Relaxed point defects in MgC2 (P42/mnm)

Each is one defect in a periodic cell, named by the atoms that it adds and removes. Nearby atoms may have rearranged, and its site needn't be the most stable one. Unless it was free, the lattice is the bulk crystal's, which may come from another functional.

One interstitial H atom (C40HMg20, charge +1), loosely relaxed in r2SCAN:
61
Lattice="0 0 -9.8691 3.9362 7.8724 -4.9345 7.8724 -3.9362 -4.9345" pbc="T T T"
Mg 9.64 1.813 -17.29
Mg 7.628 0.28 -14.795
C 9.38 1.602 -14.799
C 6.352 2.393 -14.794
C 10.302 2.444 -14.79
Mg 7.815 3.98 -14.794
C 5.542 5.413 -14.798
C 6.53 6.178 -14.789
C 7.549 -3.381 -12.421
C 7.483 0.498 -12.352
Mg 5.731 5.751 -12.36
C 4.484 7.532 -12.42
Mg 5.767 -2.137 -12.336
C 4.451 -0.405 -12.266
C 8.387 -0.365 -12.347
C 3.59 0.496 -12.339
Mg 5.729 1.821 -12.298
Mg 9.634 1.81 -12.3
C 4.388 3.543 -12.294
C 8.369 3.574 -12.308
C 3.517 4.44 -12.304
C 7.471 4.441 -12.289
Mg 7.89 -3.897 -9.863
C 5.569 -2.506 -9.858
C 6.454 -1.624 -9.853
Mg 4.347 -0.36 -9.854
H 1.949 0.146 -9.882
Mg 7.751 0.117 -9.858
C 1.943 1.253 -9.873
C 5.642 1.391 -9.864
C 9.438 1.456 -9.865
C 2.344 2.423 -9.851
C 6.364 2.409 -9.853
C 10.27 2.383 -9.853
Mg 3.627 4.236 -9.86
Mg 7.608 4.186 -9.855
C 5.397 5.518 -9.868
C 6.317 6.364 -9.857
Mg 5.748 -2.155 -7.379
C 4.449 -0.412 -7.439
C 8.383 -0.374 -7.368
C 3.605 0.507 -7.385
C 7.499 0.509 -7.369
Mg 5.744 1.833 -7.421
C 4.398 3.554 -7.416
C 8.382 3.582 -7.4
C 3.517 4.441 -7.416
C 7.481 4.445 -7.428
Mg 5.742 5.76 -7.365
C 7.536 -3.39 -7.295
Mg 1.951 1.936 -7.314
C 4.48 7.532 -7.292
Mg 7.445 -3.677 -4.918
C 5.441 -2.361 -4.929
C 6.365 -1.519 -4.92
Mg 3.818 0.118 -4.926
C 1.616 1.489 -4.928
C 5.469 1.51 -4.925
C 2.468 2.401 -4.924
Mg 3.777 4.133 -4.921
Mg 1.927 1.914 -2.541

One interstitial H atom (C40HMg20, charge -1), loosely relaxed in r2SCAN:
61
Lattice="0 0 -9.8691 3.9362 7.8724 -4.9345 7.8724 -3.9362 -4.9345" pbc="T T T"
Mg 9.809 1.959 -17.265
Mg 8.039 -0.138 -14.823
C 9.344 1.631 -14.823
C 6.271 2.467 -14.793
C 10.246 2.496 -14.793
Mg 8.019 3.764 -14.797
C 5.421 5.535 -14.794
C 6.322 6.399 -14.841
Mg 4.129 7.763 -14.786
C 4.393 -0.419 -12.362
C 3.524 0.479 -12.363
C 7.449 0.494 -12.358
Mg 5.784 1.854 -12.352
Mg 6.121 6.074 -12.362
C 7.406 -3.547 -12.323
Mg 5.744 -2.161 -12.344
C 8.455 -0.242 -12.338
Mg 9.907 2.019 -12.34
C 4.319 3.454 -12.336
C 8.318 3.488 -12.331
C 7.389 4.327 -12.33
C 3.466 4.364 -12.335
C 4.387 7.414 -12.344
C 6.304 -1.465 -9.9
Mg 4.165 -0.244 -9.941
Mg 8.024 -0.109 -9.876
C 5.402 1.553 -9.9
C 9.351 1.634 -9.863
C 1.487 1.651 -9.906
C 6.262 2.459 -9.864
C 10.261 2.492 -9.871
Mg 4.148 3.797 -9.903
C 5.434 5.556 -9.888
C 6.329 6.428 -9.881
Mg 4.112 7.765 -9.897
C 5.419 -2.348 -9.837
C 2.353 2.555 -9.846
Mg 8.017 3.741 -9.85
H 2.503 0.325 -8.412
C 3.381 0.522 -7.673
C 7.343 -3.465 -7.41
Mg 5.586 -2.139 -7.381
C 8.346 -0.327 -7.417
C 7.388 0.476 -7.417
Mg 5.497 1.567 -7.392
Mg 2.308 2.417 -7.388
C 4.451 3.522 -7.412
C 8.345 3.579 -7.396
C 3.642 4.482 -7.398
C 7.481 4.478 -7.399
Mg 5.86 5.936 -7.414
C 4.357 7.53 -7.407
C 4.222 -0.454 -7.341
Mg 4.191 -0.219 -5.009
C 5.371 1.602 -4.962
C 2.366 2.522 -4.974
C 5.431 -2.391 -4.941
C 6.3 -1.492 -4.911
C 1.49 1.631 -4.943
Mg 4.133 3.803 -4.878
Mg 2.062 2.119 -2.464

One interstitial H atom (C40HMg20, atomic moments summing to 0.4 μB), loosely relaxed in r2SCAN:
61
Lattice="0 0 -9.8691 3.9362 7.8724 -4.9345 7.8724 -3.9362 -4.9345" pbc="T T T"
Mg 9.762 1.916 -17.295
Mg 8.054 -0.13 -14.833
C 9.366 1.616 -14.833
C 6.299 2.482 -14.821
C 10.242 2.506 -14.801
Mg 8.045 3.796 -14.812
C 5.416 5.544 -14.821
C 6.299 6.428 -14.828
Mg 4.098 7.762 -14.786
C 7.422 -3.509 -12.363
Mg 5.752 -2.141 -12.362
C 4.425 -0.393 -12.36
C 8.45 -0.224 -12.356
C 3.54 0.489 -12.366
C 7.47 0.547 -12.364
Mg 5.73 1.8 -12.364
Mg 9.775 1.935 -12.361
C 4.4 3.521 -12.361
C 8.378 3.603 -12.361
C 3.516 4.402 -12.367
C 7.461 4.453 -12.363
Mg 5.655 5.649 -12.36
C 4.334 7.381 -12.362
C 5.42 -2.319 -9.896
C 6.314 -1.444 -9.897
Mg 4.133 -0.174 -9.899
Mg 8.052 -0.131 -9.887
C 1.492 1.615 -9.867
C 5.415 1.598 -9.889
C 9.361 1.619 -9.893
C 6.296 2.484 -9.896
C 10.237 2.509 -9.916
Mg 4.134 3.785 -9.919
Mg 8.037 3.802 -9.911
C 5.419 5.546 -9.908
C 6.299 6.433 -9.889
Mg 4.098 7.763 -9.941
C 2.382 2.491 -9.841
H 2.269 0.105 -7.486
C 7.459 -3.389 -7.432
Mg 5.729 -2.045 -7.429
C 8.399 -0.387 -7.426
C 4.421 -0.302 -7.427
C 3.369 0.442 -7.44
C 7.545 0.524 -7.432
Mg 5.761 1.761 -7.429
Mg 2.277 2.391 -7.419
C 4.42 3.522 -7.424
C 8.344 3.576 -7.424
C 3.603 4.472 -7.426
C 7.462 4.458 -7.43
Mg 5.816 5.873 -7.429
C 4.424 7.554 -7.427
C 5.419 -2.315 -4.963
Mg 4.127 -0.163 -4.964
C 1.494 1.615 -4.992
C 5.413 1.6 -4.973
C 2.386 2.491 -5.001
C 6.31 -1.439 -4.95
Mg 4.135 3.784 -4.935
Mg 1.82 1.825 -2.492

Na in place of one Mg atom (C40Mg19Na, charge +1), loosely relaxed in r2SCAN:
60
Lattice="0 0 -9.8691 3.9362 7.8724 -4.9345 7.8724 -3.9362 -4.9345" pbc="T T T"
Mg 10.075 2.266 -17.314
Mg 7.636 0.153 -14.806
C 9.342 1.504 -14.807
C 6.353 2.324 -14.807
C 10.192 2.421 -14.8
Mg 7.768 3.971 -14.81
C 5.416 5.355 -14.806
C 6.393 6.126 -14.803
Mg 6.015 2.148 -12.462
Mg 6.084 -1.831 -12.361
C 8.219 -0.508 -12.391
C 3.438 0.351 -12.357
C 4.249 3.455 -12.379
C 7.413 -3.524 -12.262
C 4.33 -0.522 -12.279
C 7.335 0.375 -12.314
Mg 10.055 2.248 -12.289
C 8.224 3.42 -12.304
C 7.301 4.26 -12.281
C 3.392 4.36 -12.295
Mg 6.006 6.007 -12.316
C 4.357 7.401 -12.289
C 5.451 -2.454 -9.874
C 6.259 -1.503 -9.869
Mg 4.138 -0.493 -9.869
Mg 8.005 -0.231 -9.877
Na 0.169 0.19 -9.868
C 9.292 1.469 -9.882
C 2.289 1.953 -9.873
C 3.541 1.995 -9.875
C 4.908 2.06 -9.875
C 6.134 2.299 -9.867
C 10.179 2.35 -9.851
Mg 8.038 3.642 -9.872
Mg 3.593 4.414 -9.868
C 5.345 5.604 -9.864
C 6.334 6.361 -9.867
Mg 4.034 7.761 -9.864
C 7.4 -3.536 -7.476
C 4.33 -0.522 -7.461
C 7.34 0.375 -7.455
C 7.303 4.257 -7.466
Mg 6.084 -1.831 -7.38
C 3.445 0.358 -7.382
C 8.237 3.429 -7.438
C 4.248 3.453 -7.357
C 3.381 4.349 -7.447
Mg 6.001 6.002 -7.418
C 4.342 7.388 -7.439
C 8.22 -0.507 -7.331
Mg 2.085 2.07 -7.301
Mg 6.012 2.146 -7.289
C 5.415 -2.469 -4.94
C 6.259 -1.546 -4.93
Mg 4.15 -0.28 -4.935
C 5.484 1.428 -4.94
C 1.455 1.577 -4.927
C 2.294 2.501 -4.926
Mg 3.625 4.203 -4.931
Mg 2.086 2.068 -2.553

Na in place of one Mg atom (C40Mg19Na, atomic moments summing to 0.5 μB), loosely relaxed in r2SCAN:
60
Lattice="0 0 -9.8691 3.9362 7.8724 -4.9345 7.8724 -3.9362 -4.9345" pbc="T T T"
Mg 10.073 2.259 -17.333
Mg 7.754 0.048 -14.801
C 9.341 1.542 -14.805
C 6.354 2.312 -14.805
C 10.22 2.431 -14.801
Mg 7.793 3.942 -14.815
C 5.448 5.362 -14.811
C 6.4 6.165 -14.804
Mg 6.079 -1.819 -12.359
C 8.224 -0.505 -12.374
C 3.424 0.355 -12.372
Mg 6.013 2.125 -12.437
C 4.285 3.479 -12.386
C 7.401 -3.528 -12.259
C 4.298 -0.536 -12.306
C 7.325 0.363 -12.337
Mg 10.074 2.25 -12.28
C 8.231 3.407 -12.308
C 7.317 4.258 -12.291
C 3.417 4.375 -12.317
Mg 5.994 5.991 -12.321
C 4.345 7.398 -12.281
C 5.437 -2.432 -9.883
C 6.227 -1.466 -9.867
Mg 4.129 -0.392 -9.859
Mg 7.701 0.143 -9.86
Na 0.245 0.223 -9.864
C 9.333 1.516 -9.88
C 4.912 1.905 -9.886
C 3.564 2.02 -9.886
C 6.196 2.041 -9.875
C 10.248 2.367 -9.864
Mg 7.927 3.659 -9.874
Mg 3.541 4.301 -9.873
C 5.331 5.51 -9.869
C 6.292 6.307 -9.87
Mg 4.067 7.76 -9.864
C 2.287 2.167 -9.849
C 7.399 -3.533 -7.478
C 7.3 4.24 -7.46
Mg 6.082 -1.82 -7.377
C 4.312 -0.527 -7.426
C 7.334 0.347 -7.405
C 3.425 0.352 -7.359
C 8.221 3.397 -7.44
C 3.412 4.361 -7.426
Mg 5.991 5.982 -7.417
C 4.342 7.392 -7.447
C 8.242 -0.511 -7.334
Mg 2.095 2.1 -7.314
Mg 5.992 2.091 -7.31
C 4.273 3.459 -7.35
C 5.387 -2.48 -4.938
C 6.264 -1.587 -4.93
Mg 4.089 -0.259 -4.93
C 5.494 1.408 -4.938
C 1.494 1.562 -4.934
C 2.326 2.491 -4.93
Mg 3.64 4.197 -4.942
Mg 2.132 2.129 -2.558

Na in place of one Mg atom (C80Mg39Na, charge -1), relaxed in r2SCAN:
120
Lattice="11.8085 3.9362 0 -3.9362 11.8085 0 3.9362 7.8724 9.8691" pbc="T T T"
C 2.524 2.556 -0.001
Mg -0.166 4.109 0.008
C 9.382 5.487 -0.001
C -1.469 6.313 0.001
C 2.449 6.332 0.001
C 10.253 6.38 0.002
Mg -0.189 8.04 0.009
C -2.356 9.334 0.001
C 5.551 9.335 0
C 9.473 9.354 0.002
Mg -0.248 12.013 0
Mg 7.664 12.015 0.002
C 5.345 13.189 -0.001
Mg 9.677 5.749 2.446
Mg 5.752 9.705 2.431
Mg -2.174 13.596 2.413
Mg 6.053 13.926 2.398
C 0.485 3.541 2.47
C 4.425 3.562 2.482
C 7.469 4.418 2.463
C 3.552 4.453 2.469
Mg 5.738 5.737 2.465
Mg 1.799 5.758 2.493
C 0.494 7.489 2.483
C 4.439 7.477 2.457
C 8.36 7.479 2.477
C -0.384 8.375 2.478
C 3.549 8.352 2.46
C 7.493 8.377 2.472
C 11.418 8.367 2.477
Mg 9.668 9.671 2.474
Mg 1.882 9.762 2.462
C 0.446 11.401 2.468
C 4.359 11.371 2.461
C 8.368 11.407 2.474
C 3.454 12.23 2.456
C -0.428 12.291 2.47
C 7.531 12.332 2.468
Mg 1.763 13.602 2.462
Mg 9.711 13.645 2.474
C 4.445 15.376 2.454
C 7.446 16.201 2.539
C 8.34 15.331 2.555
C 5.534 5.405 4.925
C 2.472 6.295 4.92
C 6.411 6.293 4.923
Mg 3.775 8.048 4.898
Mg 7.688 8.054 4.929
C 1.585 9.346 4.93
C 9.451 9.349 4.944
C 5.528 9.353 4.918
C 2.464 10.232 4.927
C 10.337 10.229 4.938
C 6.396 10.251 4.927
Mg -0.183 11.99 4.939
Mg 3.775 11.97 4.854
Mg 7.693 11.996 4.928
Mg 11.653 11.969 4.926
C 1.582 13.282 4.918
C 5.515 13.295 4.904
C 9.462 13.283 4.938
C 2.461 14.168 4.932
C 6.401 14.173 4.949
C 10.346 14.164 4.948
Mg -0.164 15.922 4.935
Mg 3.772 15.909 4.936
C 5.517 17.227 4.934
C 9.463 17.231 4.944
C 6.403 18.107 4.94
C 10.341 18.119 4.937
C 1.582 5.419 4.961
Mg 11.65 8.038 5.009
Mg 7.708 15.924 4.972
C 4.407 7.458 7.308
C 3.516 8.332 7.329
C 7.457 8.361 7.393
Mg 1.814 9.695 7.422
Mg 9.641 9.673 7.398
C 4.416 11.404 7.392
C 8.368 11.444 7.378
C 12.326 11.451 7.404
C 3.545 12.298 7.392
C 7.482 12.322 7.399
C 11.409 12.297 7.404
Mg 1.795 13.603 7.397
Mg 5.714 13.61 7.382
Mg 9.673 13.611 7.398
C 0.503 15.347 7.39
C 4.421 15.349 7.387
C 8.375 15.355 7.408
C 12.301 15.362 7.384
C 7.487 16.232 7.409
C -0.341 16.266 7.399
C 3.561 16.253 7.391
C 11.429 16.255 7.397
Mg 1.835 17.58 7.394
Mg 5.784 17.603 7.401
Mg 9.685 17.577 7.437
C 4.392 19.275 7.398
C 8.315 19.267 7.402
C 7.414 20.13 7.409
Mg 5.701 9.655 7.451
Mg 13.905 9.967 7.46
C 5.71 9.435 9.868
C 10.276 10.244 9.862
Mg 11.676 11.923 9.863
Na 15.703 11.855 9.866
Mg 7.683 12.142 9.867
C 5.476 13.348 9.866
C 9.461 13.328 9.866
C 10.363 14.187 9.867
Mg 11.803 15.781 9.866
Mg 7.727 15.92 9.866
C 5.493 17.17 9.867
C 2.466 18.086 9.865
C 6.365 18.059 9.862
C 10.361 18.098 9.866
Mg 7.559 19.838 9.861
C 5.465 21.163 9.866
C 10.235 21.863 9.867

B in place of one C atom (BC39Mg20, charge +1), loosely relaxed in r2SCAN:
60
Lattice="0 0 -9.8691 3.9362 7.8724 -4.9345 7.8724 -3.9362 -4.9345" pbc="T T T"
Mg 10 2.103 -17.258
B 8.584 -1.919 -14.809
Mg 7.568 0.464 -14.811
C 9.286 1.706 -14.8
C 6.281 2.441 -14.799
C 10.283 2.454 -14.8
Mg 7.962 3.869 -14.801
C 5.51 5.438 -14.812
C 6.312 6.399 -14.804
Mg 4.202 7.454 -14.812
C 4.346 -0.513 -12.416
C 3.447 0.356 -12.367
C 7.312 0.412 -12.405
C 4.35 7.337 -12.373
C 7.396 -3.6 -12.275
C 8.17 -0.496 -12.337
Mg 9.997 2.099 -12.349
Mg 6.019 2.159 -12.318
C 4.255 3.398 -12.29
C 8.292 3.452 -12.286
C 3.364 4.271 -12.266
C 7.4 4.324 -12.33
Mg 6.122 6.072 -12.336
Mg 6.056 -1.865 -12.17
C 5.424 -2.375 -9.858
C 6.266 -1.454 -9.856
Mg 7.645 0.195 -9.872
Mg 3.712 0.3 -9.877
C 9.385 1.462 -9.873
C 5.467 1.637 -9.873
C 2.081 1.966 -9.875
C 10.366 2.233 -9.873
C 6.404 2.467 -9.866
Mg 3.924 3.697 -9.88
Mg 7.88 4.142 -9.877
C 5.438 5.361 -9.878
C 6.309 6.264 -9.865
Mg 4.118 7.689 -9.877
C 7.394 -3.604 -7.479
Mg 6.058 -1.872 -7.544
Mg 2.039 2.081 -7.473
C 4.261 3.4 -7.461
C 8.3 3.456 -7.458
C 3.361 4.263 -7.495
C 8.168 -0.498 -7.414
C 3.442 0.341 -7.408
C 7.317 0.418 -7.356
Mg 6.05 2.187 -7.422
C 7.413 4.335 -7.428
Mg 6.138 6.086 -7.406
C 4.357 7.342 -7.381
C 4.34 -0.524 -7.297
C 5.88 -2.379 -4.94
C 7.086 -2.029 -4.936
Mg 3.646 0.23 -4.941
C 1.57 1.462 -4.946
C 5.422 1.531 -4.939
C 2.412 2.383 -4.938
Mg 3.83 4.009 -4.945
Mg 2.042 2.086 -2.409

B in place of one C atom (BC39Mg20, charge +3), loosely relaxed in r2SCAN:
60
Lattice="0 0 -9.8691 3.9362 7.8724 -4.9345 7.8724 -3.9362 -4.9345" pbc="T T T"
Mg 9.542 1.727 -17.309
C 9.417 1.58 -14.802
C 6.331 2.355 -14.795
C 10.279 2.492 -14.794
Mg 7.622 0.198 -14.736
Mg 8.019 3.698 -14.725
C 5.582 5.68 -14.749
C 7.648 -3.323 -12.585
Mg 5.667 -2.365 -12.355
C 8.431 -0.186 -12.381
C 4.355 3.594 -12.426
C 3.521 4.523 -12.359
C 4.43 -0.577 -12.286
C 3.649 0.4 -12.332
C 7.414 0.536 -12.316
Mg 9.68 1.827 -12.251
C 8.354 3.531 -12.303
C 7.422 4.362 -12.308
Mg 5.701 5.619 -12.298
Mg 5.752 1.911 -12.235
Mg 2.151 1.925 -11.949
Mg 4.614 -0.22 -10.042
Mg 11.294 4.098 -9.99
C 5.291 5.633 -9.952
C 6.24 6.448 -9.986
C 5.454 -2.468 -9.863
Mg 8.183 -0.388 -9.852
C 5.565 2.099 -9.87
Mg 7.766 3.675 -9.898
Mg 3.652 4.215 -9.863
C 6.389 -1.639 -9.827
C 9.185 1.497 -9.825
C 4.278 1.964 -9.764
C 10.005 2.435 -9.845
C 2.052 -1.019 -9.658
C 2.908 1.852 -9.679
B 2.306 0.448 -8.928
C 0.898 0.591 -8.184
C 3.435 0.047 -7.897
Mg 5.964 1.921 -7.528
C 4.536 -0.301 -7.436
C 7.576 0.381 -7.394
Mg 2.285 2.49 -7.415
C 8.221 3.47 -7.398
C 7.353 4.369 -7.448
C 3.616 4.512 -7.38
Mg 5.814 5.898 -7.421
C 7.538 -3.343 -7.281
Mg 5.812 -2.051 -7.308
C 4.457 3.585 -7.334
C 8.463 -0.485 -7.201
C 2.547 2.41 -5.063
C 5.456 1.465 -4.985
C 1.621 1.565 -5.048
Mg 4.279 3.788 -4.953
C 5.318 -2.448 -4.917
C 6.218 -1.572 -4.901
Mg 4.023 -0.141 -4.912
Mg 0.12 0.013 -4.756
C 0.577 -0.262 -2.372

B in place of one C atom (BC39Mg20, atomic moments summing to 0.4 μB), loosely relaxed in r2SCAN:
60
Lattice="0 0 -9.8691 3.9362 7.8724 -4.9345 7.8724 -3.9362 -4.9345" pbc="T T T"
Mg 9.944 2.094 -17.236
Mg 8.33 -0.378 -14.815
C 9.479 1.455 -14.805
C 10.273 2.418 -14.798
C 6.149 2.524 -14.793
Mg 7.518 4.199 -14.791
C 5.769 5.828 -14.801
Mg 6.095 -1.769 -12.367
C 8.288 -0.517 -12.357
C 3.432 0.325 -12.407
C 7.398 0.361 -12.36
Mg 9.941 2.095 -12.368
C 7.334 4.342 -12.361
C 7.339 -3.529 -12.339
C 4.33 -0.539 -12.335
Mg 6.083 2.111 -12.347
C 4.323 3.427 -12.312
C 8.224 3.464 -12.343
C 3.463 4.335 -12.35
Mg 5.978 6.053 -12.266
C 4.262 7.378 -12.279
Mg 7.798 -3.867 -9.878
C 5.328 -2.336 -9.86
C 6.333 -1.593 -9.864
C 1.958 -0.757 -9.866
Mg 4.27 -0.156 -9.86
Mg 8.06 -0.228 -9.879
B 1.991 0.72 -9.878
C 9.42 1.419 -9.873
C 5.561 1.521 -9.866
C 2.216 2.103 -9.862
C 10.274 2.326 -9.865
C 6.379 2.462 -9.858
Mg 3.892 3.72 -9.872
Mg 11.457 4.068 -9.885
Mg 7.688 4.16 -9.87
C 5.422 5.372 -9.866
C 6.271 6.293 -9.858
Mg 2.193 2.117 -7.512
Mg 5.963 6.044 -7.457
C 4.257 7.385 -7.459
C 7.332 -3.522 -7.425
Mg 6.096 -1.764 -7.366
C 4.33 -0.546 -7.398
C 8.292 -0.516 -7.401
C 7.402 0.361 -7.397
Mg 6.089 2.115 -7.377
C 4.322 3.426 -7.434
C 8.228 3.47 -7.396
C 3.468 4.339 -7.399
C 7.341 4.35 -7.365
C 3.436 0.324 -7.345
C 5.501 -2.389 -4.935
C 6.512 -1.653 -4.935
Mg 3.698 0.163 -4.936
C 1.547 1.551 -4.937
C 5.335 1.579 -4.936
C 2.428 2.44 -4.928
Mg 4.014 4.035 -4.943
Mg 2.188 2.119 -2.36

B in place of one C atom (BC39Mg20, charge +2, atomic moments summing to 0.5 μB), loosely relaxed in r2SCAN:
60
Lattice="0 0 -9.8691 3.9362 7.8724 -4.9345 7.8724 -3.9362 -4.9345" pbc="T T T"
Mg 10.073 2.168 -17.289
B 8.214 -1.534 -15.205
Mg 7.672 0.716 -14.751
C 9.333 1.97 -14.792
C 6.2 2.395 -14.818
C 10.393 2.62 -14.813
Mg 7.773 3.965 -14.837
C 5.474 5.511 -14.761
C 6.313 6.437 -14.805
Mg 4.109 7.617 -14.802
C 9.21 -1.026 -14.08
C 8.413 -0.486 -13.078
C 7.466 -3.517 -12.358
C 4.362 -0.493 -12.383
C 7.387 4.321 -12.358
Mg 6.084 6.044 -12.351
C 4.38 7.377 -12.383
Mg 6.144 -1.796 -12.282
C 7.58 0.175 -12.35
C 3.456 0.368 -12.32
Mg 5.977 1.934 -12.251
Mg 10.02 2.148 -12.257
C 4.229 3.33 -12.253
C 8.3 3.471 -12.272
C 3.308 4.18 -12.185
Mg 7.659 0.184 -9.957
C 5.375 -2.371 -9.891
C 6.294 -1.523 -9.879
Mg 4.219 -0.267 -9.881
C 5.512 1.474 -9.885
C 9.39 1.484 -9.854
C 6.372 2.381 -9.889
C 5.309 5.397 -9.885
C 6.298 6.169 -9.885
Mg 4.297 7.684 -9.908
C 10.351 2.283 -9.848
Mg 7.756 4.084 -9.843
Mg 3.352 4.226 -9.765
Mg 6.107 2.061 -7.551
C 7.424 -3.641 -7.461
Mg 5.783 -2.258 -7.498
C 7.594 0.114 -7.484
C 3.576 0.333 -7.451
C 4.387 -0.611 -7.364
C 8.271 3.369 -7.436
C 4.401 3.462 -7.413
C 7.414 4.277 -7.402
C 3.521 4.353 -7.405
Mg 6.066 5.963 -7.397
C 4.433 7.357 -7.387
Mg 2.413 2.127 -7.33
C 8.069 -0.721 -6.663
C 6.771 -2.017 -5.046
C 5.48 1.368 -4.959
C 1.584 1.545 -5
C 2.377 2.508 -5.001
C 5.563 -2.352 -4.94
Mg 4.123 -0.357 -4.946
Mg 3.798 4.121 -4.907
Mg 2.122 2.067 -2.733

B in place of one C atom (BC79Mg40, charge -1), relaxed in r2SCAN:
120
Lattice="11.8085 3.9362 0 -3.9362 11.8085 0 3.9362 7.8724 9.8691" pbc="T T T"
B 1.515 1.522 0.001
C 2.474 2.49 0.001
Mg 0.348 3.693 0.004
Mg 4.141 3.823 0.004
Mg 8.067 3.845 0.001
C 1.51 5.532 0
C 9.395 5.57 0
C -1.556 6.419 0.003
C 2.374 6.432 -0.001
C 10.302 6.431 0.001
Mg 0.18 7.736 0.001
C -2.396 9.452 0
C 9.376 9.466 0.002
C -1.545 10.368 0.003
C 6.36 10.352 -0.001
Mg -3.783 11.577 0
Mg -0.233 12.139 0.005
C 6.272 14.266 0
Mg 6.086 6.095 2.424
Mg 2.141 10.038 2.427
Mg -1.692 14.057 2.351
C 4.404 3.514 2.493
C 3.523 4.398 2.499
C 7.419 4.372 2.466
Mg 2.168 6.105 2.459
Mg 10.067 6.104 2.471
C 0.41 7.41 2.465
C 4.357 7.429 2.464
C 8.312 7.408 2.468
C 12.248 7.417 2.493
C -0.471 8.295 2.478
C 3.464 8.302 2.477
C 7.42 8.281 2.464
C 11.356 8.291 2.48
Mg 6.101 10.011 2.465
Mg 10.035 10.014 2.463
C 4.354 11.33 2.465
C 8.288 11.328 2.464
C 0.408 11.354 2.457
C -0.463 12.248 2.498
C 3.472 12.214 2.466
C 7.396 12.202 2.468
Mg 6.076 13.938 2.476
Mg 2.188 13.968 2.454
Mg 10.04 13.987 2.478
C 8.237 15.227 2.492
C 4.341 15.273 2.469
C 7.368 16.123 2.511
C 1.502 5.531 4.94
C 5.446 5.534 4.944
C 2.365 6.434 4.908
C 6.316 6.429 4.92
Mg 4.124 7.738 4.939
Mg 12.035 7.701 4.932
Mg 8.035 7.772 4.939
C 1.487 9.499 4.918
C 5.455 9.462 4.919
C 9.383 9.486 4.929
C 6.345 10.338 4.932
C 2.387 10.364 4.925
C 10.264 10.369 4.935
Mg 4.175 11.618 4.938
Mg 0.179 11.694 4.93
Mg 8.085 11.669 4.927
Mg 12.01 11.683 4.933
C 1.518 13.41 4.938
C 5.442 13.388 4.927
C 9.37 13.429 4.925
C 2.396 14.297 4.933
C 10.25 14.314 4.948
Mg 0.224 15.594 4.943
Mg 4.134 15.62 4.933
Mg 8.028 15.643 4.931
C 5.427 17.363 4.946
C 9.377 17.358 4.946
C 6.323 18.232 4.943
C 10.279 18.221 4.932
C 6.283 14.309 4.96
C 4.303 7.35 7.373
C 3.436 8.248 7.361
C 7.408 8.311 7.377
Mg 2.199 10.038 7.4
Mg 10.061 10.036 7.408
Mg 13.95 9.998 7.385
C 12.215 11.338 7.398
C 4.375 11.355 7.374
C 8.341 11.384 7.378
C 3.486 12.231 7.392
C 11.356 12.245 7.402
C 7.458 12.266 7.374
Mg 2.162 13.948 7.409
Mg 6.105 13.974 7.412
Mg 10.022 13.975 7.427
C 0.421 15.267 7.399
C 4.344 15.274 7.401
C 8.291 15.303 7.405
C 12.252 15.281 7.399
C 3.465 16.161 7.395
C 7.397 16.174 7.391
C 11.36 16.155 7.403
Mg 2.171 17.916 7.407
Mg 6.071 17.909 7.434
Mg 10.039 17.886 7.395
C 4.34 19.222 7.409
C 8.288 19.204 7.402
C 7.406 20.086 7.403
C 11.333 20.073 7.399
Mg 6.18 10.116 7.524
C 10.302 10.357 9.864
C 9.389 13.42 9.865
C 10.273 14.3 9.866
Mg 12.028 15.59 9.866
Mg 7.867 15.824 9.868
C 5.511 17.258 9.868
C 9.394 17.363 9.866
C 6.407 18.125 9.866
Mg 8.063 19.514 9.864
Mg 12.052 19.512 9.865
C 9.347 21.237 9.867
C 5.467 21.298 9.864

Ag in place of one Mg atom (AgC40Mg19, charge -1), loosely relaxed in r2SCAN:
60
Lattice="0 0 -9.8691 3.9362 7.8724 -4.9345 7.8724 -3.9362 -4.9345" pbc="T T T"
Mg 10.089 2.199 -17.292
Mg 7.687 0.204 -14.803
C 9.46 1.444 -14.811
C 10.354 2.314 -14.804
C 6.417 2.352 -14.806
Mg 7.751 4.085 -14.801
C 5.564 5.351 -14.812
C 6.465 6.215 -14.804
Mg 6.07 -1.799 -12.314
C 8.276 -0.524 -12.336
C 4.418 -0.415 -12.296
C 3.471 0.394 -12.339
C 7.438 0.4 -12.345
Mg 5.939 1.981 -12.324
Mg 10.081 2.194 -12.316
C 4.397 3.503 -12.31
C 8.355 3.49 -12.34
C 7.407 4.3 -12.321
C 3.567 4.434 -12.346
Mg 5.783 5.746 -12.333
C 7.463 -3.494 -12.243
C 4.382 7.408 -12.147
Mg 7.798 -3.848 -9.866
C 5.57 -2.49 -9.878
C 6.451 -1.605 -9.872
Mg 3.77 0.135 -9.864
Mg 7.82 0.086 -9.868
C 5.542 1.427 -9.878
C 1.594 1.462 -9.88
C 9.473 1.467 -9.881
C 2.501 2.323 -9.869
C 6.427 2.309 -9.871
C 10.323 2.384 -9.865
Mg 3.775 4.061 -9.866
Mg 7.717 4.075 -9.868
C 5.529 5.349 -9.875
C 6.372 6.27 -9.869
C 4.377 7.398 -7.577
C 7.463 -3.498 -7.494
Mg 6.071 -1.801 -7.43
C 8.278 -0.523 -7.395
C 4.421 -0.412 -7.427
C 3.473 0.398 -7.39
C 7.442 0.403 -7.392
Mg 1.771 1.731 -7.419
Mg 5.948 1.987 -7.422
C 4.397 3.503 -7.416
C 8.354 3.486 -7.391
C 7.405 4.296 -7.413
C 3.562 4.429 -7.39
Mg 5.781 5.74 -7.412
Ag 7.517 -3.559 -4.927
C 5.369 -2.318 -4.943
C 6.255 -1.427 -4.94
Mg 3.844 0.07 -4.929
C 1.607 1.492 -4.941
C 5.489 1.515 -4.941
C 2.457 2.405 -4.935
Mg 3.763 4.121 -4.931
Mg 1.766 1.721 -2.46
